Relaxed structures: amorphous As47Si11.5Se41.5

A learned potential made each cell by melting and quenching, and set its density. DFT then relaxed only the atoms.

A cell of the glass (As38Se33Si9), relaxed in r2SCAN-D3:
80
Lattice="13.4482 0 0 0 13.4482 0 0 0 13.4482" pbc="T T T"
Si 10.038 5.78 0.272
As 4.705 13.006 0.331
As 3.057 2.801 0.364
Si 13.194 4.18 0.635
Se 0.193 6.394 0.91
As 7.894 1.419 1.045
Se 6.321 8.276 1.072
As 11.5 7.444 1.206
As 2.739 0.566 1.523
Se 4.261 10.912 1.511
Se 8.248 5.458 1.681
Se 5.944 2.556 1.89
Se 11.127 0.727 2.066
Se 0.228 3.003 2.535
As 9.495 2.356 2.729
As 7.14 13.194 2.716
Se 8.756 11.355 2.924
Se 12.551 10.995 2.971
Si 10.748 12.346 3.367
Se 2.868 5.41 3.823
Si 0.712 4.57 4.144
As 6.571 3.067 4.21
As 8.157 1.167 4.49
Se 12.577 6.081 4.493
As 0.051 12.62 4.537
As 8.496 8.076 4.942
Se 2.994 10.457 4.946
Se 4.61 2.137 5.25
As 5.984 7.831 5.264
Se 11.278 12.887 5.544
Si 3.262 3.967 5.554
Se 1.186 3.065 5.848
Se 11.132 3.137 5.801
As 4.941 11.516 5.838
As 1.088 11.156 6.321
As 8.948 6.048 6.362
As 8.307 10.115 6.398
As 11.336 5.3 6.849
As 6.048 5.848 6.8
As 5.962 9.552 7.035
Se 2.007 13.168 7.244
As 3.628 5.568 7.319
Se 11.621 8.919 7.301
Se 7.829 2.631 7.685
As 10.206 2.16 7.81
As 7.302 0.254 8.042
As 0.326 5.639 7.958
Si 9.435 8.995 8.107
As 3.921 12.002 8.09
As 8.88 6.78 8.683
Se 5.039 0.603 8.758
As 6.42 6.909 9.001
As 1.883 8.968 9.06
Se 4.067 4.125 9.223
As 10.686 4.143 9.159
Se 13.068 3.824 9.387
Si 12.084 9.391 9.517
As 10.379 12.731 9.491
As 0.852 6.889 10.005
As 10.001 10.335 10.023
Se 0.407 10.699 10.05
As 6.219 4.695 10.178
Se 8.17 13.379 10.247
As 3.68 8.215 10.635
As 11.996 7.402 10.751
Se 5.301 9.983 11.21
As 11.794 12.999 11.381
As 3.166 13 11.833
Se 4.075 1.883 11.865
Se 8.8 6.536 11.923
Se 5.275 5.521 12.313
Se 1.069 3.23 12.51
As 9.793 9.847 12.458
As 12.1 8.91 12.728
Se 2.736 8.321 12.843
Se 10.336 12.115 13.037
Se 11.096 3.836 13.184
Si 4.685 9.393 13.337
Se 1.303 13.054 13.297
Si 7.043 6.43 13.402

A cell of the glass (As38Se34Si9), relaxed in r2SCAN-D3:
81
Lattice="13.5111 0 0 0 13.5111 0 0 0 13.5111" pbc="T T T"
As 12.931 0.578 0.326
As 3.022 1.179 0.328
As 13.132 3.005 0.297
As 10.644 5.344 0.252
Si 4.962 9.478 0.288
As 2.055 3.416 0.448
As 6.336 1.623 0.798
Si 8.952 10.971 0.799
Se 8.78 1.399 0.934
As 4.168 6.576 0.934
Se 10.871 7.578 0.989
As 6.39 7.735 1.123
As 5.522 11.545 1.444
Se 3.158 8.668 1.542
Se 11.113 10.883 1.502
Se 1.424 13.37 1.465
Se 10.361 4.387 2.473
Si 12.392 3.323 2.569
Se 7.553 10.761 2.562
As 6.615 4.788 2.691
Se 5.625 1.127 3.047
As 4.115 5.048 2.973
Se 11.76 1.35 3.574
Se 0.352 4.447 3.903
Se 0.495 8.293 3.911
As 1.898 2.526 3.985
As 7.089 2.77 4.069
Se 7.474 6.17 4.432
As 13.31 10.565 4.47
As 10.98 9.655 4.645
As 0.278 0.766 4.699
As 11.945 7.349 4.704
Se 3.896 6.466 4.887
As 6.23 11.699 5.665
Si 5.763 5.552 5.828
Se 5.561 3.256 5.86
Se 9.214 13.402 5.925
Se 4.79 9.89 6.116
Se 2.49 2.486 6.314
Se 10.197 4.279 6.277
As 0.159 2.021 6.822
As 8.518 11.287 6.754
As 0.478 10.449 6.865
As 2.252 12.188 7.033
Se 9.01 7.788 7.114
As 10.481 9.71 7.063
As 12.496 7.421 7.182
Se 0.74 5.831 7.386
Si 10.582 6.116 7.594
Se 12.405 12.052 7.78
Se 6 6.301 7.981
As 5.797 12.631 7.965
Si 9.007 0.592 8.148
As 0.674 0.094 8.326
Si 9.826 3.374 8.347
As 2.452 7.203 8.348
As 5.024 10.33 8.526
Se 7.744 2.436 8.556
As 3.923 5.222 8.648
Se 11.026 1.473 8.805
As 8.016 12.127 9.04
Se 2.849 11.102 9.122
Se 10.324 5.157 9.655
Se 3.217 2.238 10.393
Se 11.879 8.102 10.756
As 1.965 7.138 10.87
Se 0.577 5.133 10.979
As 4.049 5.768 11.146
As 10.527 10.276 11.174
Se 0.102 0.383 11.542
Se 9.945 13.019 11.545
As 2.51 0.287 11.602
Si 2.454 4.02 11.644
Se 4.667 9.493 11.624
As 7.169 7.208 12.388
Se 8.493 9.584 12.46
Se 8.422 5.228 12.742
As 12.257 10.574 12.912
As 12.714 8.094 12.996
As 6.127 12.955 13.046
Si 8.53 12.991 13.247

A cell of the glass (As38Se34Si10), relaxed in r2SCAN-D3:
82
Lattice="13.5598 0 0 0 13.5598 0 0 0 13.5598" pbc="T T T"
As 4.03 6.803 0.298
Si 12.618 8.981 0.439
As 7.369 12.293 0.383
Se 3.538 4.508 0.932
Se 9.081 5.2 1.013
Se 13.424 6.905 1.005
As 2.221 10.004 0.99
As 13.063 12.127 1.095
Se 11.799 2.559 1.389
As 4.325 0.537 1.627
As 6.15 2.339 1.571
As 5.371 11.843 1.69
Se 8.411 1.449 1.823
Si 9.766 3.272 2.082
Se 11.9 10.278 2.18
As 1.752 12.073 2.248
Si 2.745 4.89 3.053
Si 9.195 5.956 3.165
As 0.464 7.056 3.343
Se 8.387 10.599 3.348
Se 2.914 7.141 3.43
Se 0.527 4.653 3.549
Se 7.176 6.888 3.703
Se 10.536 7.665 3.861
As 5.937 2.77 4.026
Se 10.933 13.489 4.135
Se 9.906 4.079 4.224
As 1.135 10.863 4.31
Se 3.545 3.23 4.351
Si 8.516 8.626 4.416
Se 5.669 0.425 4.586
Se 3.493 10.541 4.747
As 7.591 11.525 5.51
Se 0.995 12.929 5.58
Si 9.534 13.001 5.917
Si 12.39 13.525 5.924
Se 4.863 7.316 6.168
Se 8.812 1.566 6.433
Si 3.456 9.089 6.51
Se 12.936 2.02 6.691
As 8.347 9.43 6.68
As 4.879 0.25 6.88
Se 1.306 8.427 6.966
As 5.155 2.713 7.312
Se 11.155 12.183 7.334
As 11.299 5.984 7.365
Si 6.252 8.565 7.509
As 2.803 3.248 8.018
As 13.513 5.266 8.246
Se 4.64 10.067 8.239
Se 6.67 12.873 8.213
Si 8.047 1.174 8.568
As 10.091 4.098 8.589
As 12.995 1.231 9.241
Se 6.964 7.223 9.244
Se 6.514 2.735 9.283
As 10.982 7.431 9.405
As 1.394 8.533 9.363
As 12.261 3.55 9.531
As 1.888 1.61 9.73
As 3.656 4.307 10.041
As 3.17 6.821 10.04
Se 9.569 0.953 10.102
As 13.286 6.856 10.134
Se 9.333 10.676 10.207
As 9.955 5.494 10.698
As 5.303 7.974 10.797
As 7.038 10.679 10.902
Se 1.764 3.484 11.256
As 4.115 12.328 11.736
As 6.49 12.981 11.707
As 11.956 4.392 11.788
Se 12.986 1.01 11.977
Se 2.197 7.031 12.208
Se 5.853 6.251 12.381
As 10.056 10.577 12.493
As 11.041 2.191 12.628
Se 10.876 8.287 12.685
As 0.459 10.582 12.902
Se 3.353 0.627 12.993
As 7.741 9.97 13.201
As 4.338 10.586 13.445

A cell of the glass (As38Se33Si9), relaxed in r2SCAN-D3:
80
Lattice="13.4482 0 0 0 13.4482 0 0 0 13.4482" pbc="T T T"
Si 1.061 0.795 0.046
Se 1.788 12.102 0.215
Se 12.446 8.745 0.389
Se 6.253 5.148 0.605
As 8.703 5.158 0.683
Se 11.459 3.686 1.024
As 4.929 12.957 0.978
As 10.086 8.914 1.053
Se 10.124 11.282 1.167
Si 0.137 6.976 1.252
Si 2.353 7.578 1.54
Se 6.313 1.4 1.638
As 9.256 3.003 1.686
Se 1.914 1.702 1.957
As 12.285 11.475 2.245
Se 5.819 11.158 2.286
As 2.785 12.908 2.317
Se 3.163 5.724 2.675
Se 2.652 9.19 3.148
Se 11.796 0.165 3.251
As 7.834 0.567 3.287
Se 13.096 6.192 3.328
As 10.686 6.329 3.51
As 10.063 8.706 3.491
As 7.921 5.363 3.934
Si 6.233 12.504 4.077
Si 3.466 7.35 4.222
As 12.17 9.784 4.154
As 9.51 3.516 4.255
As 5.956 3.889 4.454
Se 4.397 0.165 4.923
Se 5.613 7.752 4.871
As 7.609 2.171 5.172
Si 11.905 13.021 5.426
Se 10.981 11.001 5.853
Se 7.001 11.382 5.876
Se 0.704 13.278 5.87
Se 10.717 6.531 6.045
Se 2.583 6.729 6.233
Se 10.533 1.068 6.444
As 8.237 6.038 6.385
Se 5.75 4.499 6.829
As 9.923 4.463 6.967
As 4.911 6.791 6.974
As 5.134 12.547 6.953
As 1.406 9.837 7.475
As 3.866 10.429 7.571
Si 0.781 13.267 8.154
As 10.901 0.325 8.706
Se 2.93 0.321 8.761
As 8.849 10.335 8.834
Se 0.055 11.266 8.929
Se 12.981 1.454 9.158
As 8.345 7.067 9.341
As 2.39 8.589 9.395
As 6.81 9.095 9.392
Se 7.602 0.072 9.528
As 9.149 1.919 9.522
As 10.337 8.512 9.492
As 3.934 11.722 9.683
Se 5.403 5.708 10.434
Se 0.507 7.433 10.4
As 3.189 4.714 10.522
As 9.061 11.959 10.667
As 2.176 10.501 10.939
As 9.312 7.692 11.561
Se 1.758 2.008 11.69
Se 5.506 2.253 11.699
As 8.867 4.396 11.687
Si 1.978 6.378 11.782
As 7.157 8.868 11.799
Si 6.501 4.308 11.939
As 9.264 1.957 12.036
As 11.654 2.596 12.311
Se 4.035 9.757 12.371
Se 7.567 11.149 12.357
As 3.51 3.349 12.591
As 3.709 7.492 13.043
Se 12.312 0.396 13.058
Se 0.577 5.238 13.225

A cell of the glass (As38Se34Si9), relaxed in r2SCAN-D3:
81
Lattice="13.5111 0 0 0 13.5111 0 0 0 13.5111" pbc="T T T"
Si 4.549 4.226 0.067
As 8.052 4.164 0.081
Se 8.354 9.901 0.104
Se 11.739 3.897 0.352
As 12.57 10.176 0.612
Se 10.817 0.268 0.668
As 1.107 11.556 0.703
Se 7.209 2.111 1.043
As 1.696 5.194 1.548
As 6.994 5.88 1.532
Se 0.708 1.734 1.587
Si 11.929 1.94 1.639
Se 5.112 9.395 1.768
Si 5.269 11.707 1.886
Se 0.296 7.069 2.016
Se 5.157 4.531 2.274
Se 10.506 5.902 2.702
Se 7.298 12.281 2.725
As 2.022 10.972 2.916
Se 3.606 12.809 2.959
Si 8.445 5.74 3.423
As 9.124 2.122 3.679
Se 11.54 2.215 3.898
As 0.257 12.316 4.031
As 12.714 10.094 4.246
Se 10.354 10.551 4.32
Se 7.864 7.724 4.519
As 6.437 0.005 4.637
As 10.209 8.151 4.675
Se 8.072 3.961 4.859
As 8.728 0.438 5.489
Se 5.847 11.647 6.089
As 1.629 12.538 6.119
Si 13.196 9.876 6.584
Se 1.912 10.266 6.798
Se 5.307 1.637 7.15
Se 12.751 7.739 7.244
As 10.371 8.23 7.24
Se 2.586 4.037 7.337
As 7.807 1.763 7.408
Se 9.697 5.943 7.369
As 13.211 13.322 7.477
As 2.504 6.419 7.739
Se 11.968 11.295 7.899
Si 5.694 13.047 7.894
Se 6.169 5.103 7.996
Se 7.173 8.737 8.225
Si 7.836 6.544 8.554
As 10.534 2.275 8.777
Se 7.781 13.3 8.84
As 12.929 3.096 8.933
As 4.459 6.175 9.345
Se 4.133 12.251 9.347
As 2.944 0.868 9.707
As 0.762 13.189 9.718
As 2.98 4.202 9.751
As 12.603 5.201 9.969
As 1.363 6.105 9.99
Se 9.227 3.537 10.248
As 10.851 0.418 10.429
Si 7.529 8.733 10.493
Se 8.505 6.705 10.742
As 13.026 1.466 10.871
As 11.005 8.96 10.989
Se 1.161 10.086 10.99
As 5.906 2.066 11.329
As 8.96 10.454 11.343
Se 5.456 8.764 11.477
As 12.443 10.885 11.767
As 6.249 4.453 11.928
Se 2.5 0.904 12.065
As 9.869 1.914 12.168
As 7.654 0.811 12.595
As 2.532 10.152 12.856
Se 10.956 7.557 12.951
Se 3.015 5.878 13.138
Se 5.116 12.041 13.101
As 4.429 1.787 13.314
Si 6.107 9.953 13.283
As 13.326 7.945 13.369
As 0.592 3.559 13.496

A cell of the glass (As38Se33Si9), relaxed in r2SCAN-D3:
80
Lattice="13.4482 0 0 0 13.4482 0 0 0 13.4482" pbc="T T T"
As 3.499 7.941 0.054
Se 12.981 1.929 0.183
As 6.658 9.962 0.193
As 9.481 11.931 0.563
Se 4.798 4.528 0.765
Si 12.424 4.043 0.853
Si 5.207 2.313 1.312
As -0.001 7.368 1.268
As 5.648 7.922 1.288
As 11.306 10.407 1.29
As 7.002 4.948 1.55
Se 0.826 5.109 1.628
Se 7.383 2.553 1.948
As 2.181 10.437 2.014
As 10.393 0.32 2.065
Se 7.533 11.124 2.058
As 2.213 7.975 2.174
Se 10.719 4.171 2.399
Se 8.841 7.693 2.554
As 12.268 12.211 2.69
Se 3.873 1.577 2.995
Si 10.621 9.08 3.092
As 4.399 10.886 3.156
Se 12.625 7.981 3.483
As 5.002 8.489 3.584
As 4.395 5.104 4.245
Se 6.822 5.546 4.158
As 9.223 13.083 4.165
As 12.058 4.734 4.348
As 7.335 7.998 4.422
As 4.967 2.713 4.808
As 11.288 12.05 5.003
Se 10.129 9.927 5.132
Se 3.648 11.781 5.249
As 8.667 1.614 5.545
As 10.295 6.027 5.534
Se 12.283 2.775 5.716
Se 1.631 6.314 5.697
Se 3.034 2.292 6.182
As 2.378 10.005 6.283
Si 3.671 5.646 6.48
As 11.926 7.458 6.67
Se 7.347 0.361 7.142
As 10.424 2.391 7.147
As 9.265 4.597 7.275
Se 5.024 7.309 7.325
As 1.157 13.414 7.527
As 0.13 5.804 7.562
As 0.514 10.992 7.572
Se 8.034 10.197 7.773
As 3.251 3.843 7.989
Si 8.569 12.331 8.439
As 3.411 12.846 8.453
As 5.676 3.636 8.556
Se 10.825 12.67 8.567
As 2.679 10.461 8.69
Si 10.886 7.534 8.811
As 1.026 7.775 8.754
Se 10.282 5.36 9.326
Si 4.675 7.004 9.568
As 9.399 9.345 9.568
As 0.382 0.25 9.897
Se 5.702 1.705 9.938
Se 0.124 2.66 9.94
Se 2.528 6.466 10.154
Se 12.596 8.173 10.244
Se 5.716 5.172 10.429
Se 5.633 8.847 10.552
Se 8.058 12.518 10.666
As 7.829 7.789 10.776
As 2.666 13.187 10.791
Si 10.262 13.222 10.763
Se 9.969 2.022 11.135
As 3.759 1.924 11.345
Si 12.071 2.735 11.674
Se 11.651 12.305 12.198
Se 11.714 4.916 12.318
Se 8.594 8.661 12.9
Se 4.756 0.72 13.206
Se 3.1 10.315 13.224
